Relaxed structures: Pm-3m TmMg(100) on Pm-3m BaMoO3(100)

5 cells of TmMg(100) on 4 of BaMoO3(100), with [02-1] along [010]; the film is strained by −3.5% and −3.5% in the plane and +5.0% along its normal. The learned potential PET-MAD placed the film on the substrate, for up to three pairs of terminations. DFT then relaxed up to 6 Å on each side of the interface, with the rest of the substrate held and the rest of the film rigid, and the same atoms of each slab alone.

The interface (12 Ba, 20 Mg, 12 Mo, 36 O and 20 Tm atoms), relaxed in r2SCAN+rVV10:
100
Lattice="8.0599 0 0 0 8.0599 0 0 0 40.32" pbc="T T F"
O 2.015 2.011 6.863
O 6.045 2.011 6.863
Ba 0.002 4.027 6.944
Ba 4.032 4.027 6.944
O 2.015 6.041 6.863
O 6.045 6.041 6.863
Ba 0.002 8.057 6.944
Ba 4.032 8.057 6.944
O 0.001 2.013 8.856
Mo 2.015 2.013 8.872
O 4.031 2.013 8.856
Mo 6.045 2.013 8.872
O 2.018 4.027 8.854
O 6.048 4.027 8.854
O 0.001 6.043 8.856
Mo 2.015 6.042 8.872
O 4.031 6.043 8.856
Mo 6.045 6.042 8.872
O 2.018 8.057 8.854
O 6.048 8.057 8.854
O 2.017 2.016 10.908
O 6.047 2.016 10.908
Ba 4.027 4.026 10.91
Ba 8.057 4.026 10.91
O 2.017 6.046 10.908
O 6.047 6.046 10.908
Ba 4.027 8.056 10.91
Ba 8.057 8.056 10.91
O 2.023 0.007 12.925
O 6.042 0.001 12.901
O 0 2.022 12.914
Mo 2.022 2.031 12.923
O 4.025 2.02 12.918
Mo 6.031 2.017 12.926
O 2.024 4.03 12.903
O 6.043 4.014 12.927
O 0.009 6.042 12.914
Mo 2.035 6.04 12.923
O 4.041 6.037 12.913
Mo 6.047 6.027 12.925
Ba 0.008 0.036 14.91
O 1.995 2.05 14.921
O 6.029 1.954 14.921
O 2.047 6.024 14.893
O 6.07 6.034 14.888
Ba 4.033 0.035 14.992
Ba 0.041 4.001 14.997
Ba 4.026 4.003 15.112
O 6.1 3.86 16.983
Mo 6.289 5.846 17.005
O 4.2 6.114 16.959
O 0.145 6.215 17.038
Mo 2.178 6.29 17.049
O 1.88 0.16 17.147
O 3.853 2.013 17.146
O 2.003 4.233 17.143
Mo 5.844 1.788 17.193
Mo 1.814 2.206 17.264
O 6.189 7.881 17.252
O 7.894 1.914 17.351
Tm 0.085 7.973 18.506
Tm 6.851 3.462 18.997
Tm 4.769 6.805 18.95
Tm 3.665 1.86 19.327
Tm 1.91 4.665 19.285
Mg 6.081 0.945 21.096
Mg 1.003 2.262 21.08
Mg 7.377 5.88 21.055
Mg 2.487 7.355 21.075
Mg 4.438 4.278 21.185
Tm 3.497 1.735 23.122
Tm 1.839 4.883 23.088
Tm 6.75 3.361 23.17
Tm 5.026 6.638 23.184
Tm 0.254 0.07 23.25
Mg 5.891 0.922 25.099
Mg 1.055 2.534 25.099
Mg 4.279 4.146 25.099
Mg 7.503 5.758 25.099
Mg 2.667 7.37 25.099
Tm 0.249 0.116 27.061
Tm 3.473 1.728 27.061
Tm 6.697 3.34 27.061
Tm 1.861 4.952 27.061
Tm 5.085 6.564 27.061
Mg 5.894 0.922 29.103
Mg 1.058 2.534 29.103
Mg 4.282 4.146 29.103
Mg 7.505 5.758 29.103
Mg 2.67 7.37 29.103
Tm 0.25 0.116 31.166
Tm 3.474 1.728 31.166
Tm 6.698 3.34 31.166
Tm 1.862 4.952 31.166
Tm 5.086 6.564 31.166
Mg 5.894 0.923 33.254
Mg 1.058 2.535 33.254
Mg 4.282 4.147 33.254
Mg 7.506 5.759 33.254
Mg 2.67 7.371 33.254

The strained slab of Pm-3m TmMg(100) alone (20 Mg and 20 Tm atoms), relaxed in r2SCAN+rVV10:
40
Lattice="8.0599 0 0 0 8.0599 0 0 0 28" pbc="T T F"
Tm 0.288 0.126 7.2
Tm 3.512 1.738 7.2
Tm 6.736 3.35 7.2
Tm 1.9 4.962 7.2
Tm 5.124 6.574 7.2
Mg 5.93 0.932 9.068
Mg 1.094 2.544 9.068
Mg 4.318 4.156 9.068
Mg 7.542 5.768 9.068
Mg 2.706 7.38 9.068
Tm 0.288 0.126 10.965
Tm 3.512 1.738 10.965
Tm 6.736 3.35 10.965
Tm 1.9 4.962 10.965
Tm 5.124 6.574 10.965
Mg 5.93 0.932 12.948
Mg 1.094 2.544 12.948
Mg 4.318 4.156 12.948
Mg 7.542 5.768 12.948
Mg 2.706 7.38 12.948
Tm 0.288 0.126 14.911
Tm 3.512 1.738 14.911
Tm 6.736 3.35 14.911
Tm 1.9 4.962 14.911
Tm 5.124 6.574 14.911
Mg 5.933 0.932 16.952
Mg 1.097 2.544 16.952
Mg 4.321 4.156 16.952
Mg 7.545 5.768 16.952
Mg 2.709 7.38 16.952
Tm 0.289 0.126 19.016
Tm 3.513 1.738 19.016
Tm 6.737 3.35 19.016
Tm 1.901 4.962 19.016
Tm 5.125 6.574 19.016
Mg 5.933 0.933 21.103
Mg 1.097 2.545 21.103
Mg 4.321 4.157 21.103
Mg 7.545 5.769 21.103
Mg 2.709 7.381 21.103

The interface (12 Ba, 20 Mg, 12 Mo, 36 O and 20 Tm atoms), relaxed in r2SCAN+rVV10:
100
Lattice="8.0599 0 0 0 8.0599 0 0 0 40.32" pbc="T T F"
O 2.015 2.011 7.007
O 6.045 2.011 7.007
O 2.015 6.041 7.007
O 6.045 6.041 7.007
Ba 0.002 4.027 7.088
Ba 4.032 4.027 7.088
Ba 0.002 8.057 7.088
Ba 4.032 8.057 7.088
O 0.001 2.013 9
Mo 2.015 2.013 9.017
O 4.031 2.013 9
Mo 6.045 2.013 9.017
O 2.018 4.027 8.999
O 6.048 4.027 8.999
O 0.001 6.043 9
Mo 2.015 6.042 9.017
O 4.031 6.043 9
Mo 6.045 6.042 9.017
O 2.018 8.057 8.999
O 6.048 8.057 8.999
O 2.017 2.016 11.052
O 6.047 2.016 11.052
Ba 4.027 4.026 11.055
Ba 8.057 4.026 11.055
O 2.017 6.046 11.052
O 6.047 6.046 11.052
Ba 4.027 8.056 11.055
Ba 8.057 8.056 11.055
O 6.053 0.005 13.046
O 0.006 2.008 13.046
O 4.035 2.007 13.042
O 2.009 4.026 13.042
O 6.054 4.034 13.042
O 4.028 6.052 13.042
O 8.056 6.051 13.046
O 2.01 8.055 13.046
Mo 2.011 2.001 13.053
Mo 6.059 2.008 13.053
Mo 2.003 6.051 13.053
Mo 6.053 6.058 13.053
O 2.045 2.001 15.024
O 6.062 2.042 15.025
Ba 4.034 4.031 15.035
O 2.004 6.018 15.025
O 6.022 6.059 15.025
Ba 0.003 4.03 15.172
Ba 4.034 8.058 15.172
Ba 0.004 0 15.259
O 5.993 0.076 17.146
O 0.081 2.075 17.144
O 7.99 5.987 17.146
O 2.08 7.984 17.144
Mo 2.165 1.968 17.161
O 4.111 2.119 17.168
Mo 6.098 2.158 17.164
O 2.123 3.954 17.166
O 5.945 4.106 17.169
Mo 1.972 5.901 17.164
O 3.96 5.94 17.169
Mo 5.908 6.094 17.167
Mg 4.045 4.037 18.534
Mg 5.743 0.379 19.174
Mg 0.393 2.348 19.168
Mg 7.693 5.721 19.172
Mg 2.363 7.68 19.166
Tm 3.192 1.747 21.135
Tm 6.336 3.171 21.143
Tm 1.764 4.894 21.137
Tm 4.914 6.318 21.141
Tm 0.027 0.004 21.484
Mg 5.588 0.792 23.219
Mg 0.817 2.5 23.22
Mg 7.294 5.567 23.22
Mg 2.522 7.271 23.22
Mg 4.053 4.033 23.275
Tm 0.025 0.003 25.235
Tm 3.249 1.615 25.235
Tm 6.473 3.226 25.235
Tm 1.637 4.838 25.235
Tm 4.861 6.45 25.235
Mg 5.667 0.809 27.197
Mg 0.831 2.421 27.197
Mg 4.055 4.032 27.197
Mg 7.279 5.644 27.197
Mg 2.443 7.256 27.197
Tm 0.021 0.002 29.229
Tm 3.245 1.614 29.229
Tm 6.469 3.226 29.229
Tm 1.633 4.838 29.229
Tm 4.857 6.45 29.229
Mg 5.668 0.811 31.262
Mg 0.833 2.423 31.262
Mg 4.057 4.035 31.262
Mg 7.28 5.647 31.262
Mg 2.445 7.259 31.262
Tm 0.026 0.003 33.245
Tm 3.25 1.615 33.245
Tm 6.474 3.227 33.245
Tm 1.638 4.838 33.245
Tm 4.862 6.45 33.245

The strained slab of Pm-3m TmMg(100) alone (20 Mg and 20 Tm atoms), relaxed in r2SCAN+rVV10:
40
Lattice="8.0599 0 0 0 8.0599 0 0 0 28" pbc="T T F"
Mg 5.689 0.813 6.9
Mg 0.853 2.425 6.9
Mg 4.077 4.037 6.9
Mg 7.301 5.649 6.9
Mg 2.465 7.261 6.9
Tm 0.045 0.006 8.987
Tm 3.269 1.618 8.987
Tm 6.493 3.23 8.987
Tm 1.657 4.842 8.987
Tm 4.881 6.454 8.987
Mg 5.689 0.813 11.05
Mg 0.853 2.425 11.05
Mg 4.077 4.037 11.05
Mg 7.301 5.649 11.05
Mg 2.465 7.261 11.05
Tm 0.044 0.006 13.09
Tm 3.268 1.619 13.09
Tm 6.492 3.23 13.09
Tm 1.656 4.842 13.09
Tm 4.88 6.454 13.09
Mg 5.686 0.812 15.052
Mg 0.85 2.425 15.052
Mg 4.074 4.036 15.052
Mg 7.298 5.648 15.052
Mg 2.462 7.26 15.052
Tm 0.04 0.006 17.084
Tm 3.264 1.618 17.084
Tm 6.488 3.23 17.084
Tm 1.652 4.842 17.084
Tm 4.876 6.454 17.084
Mg 5.688 0.815 19.116
Mg 0.852 2.427 19.116
Mg 4.076 4.039 19.116
Mg 7.3 5.651 19.116
Mg 2.464 7.263 19.116
Tm 0.045 0.007 21.1
Tm 3.269 1.619 21.1
Tm 6.493 3.231 21.1
Tm 1.657 4.843 21.1
Tm 4.881 6.455 21.1
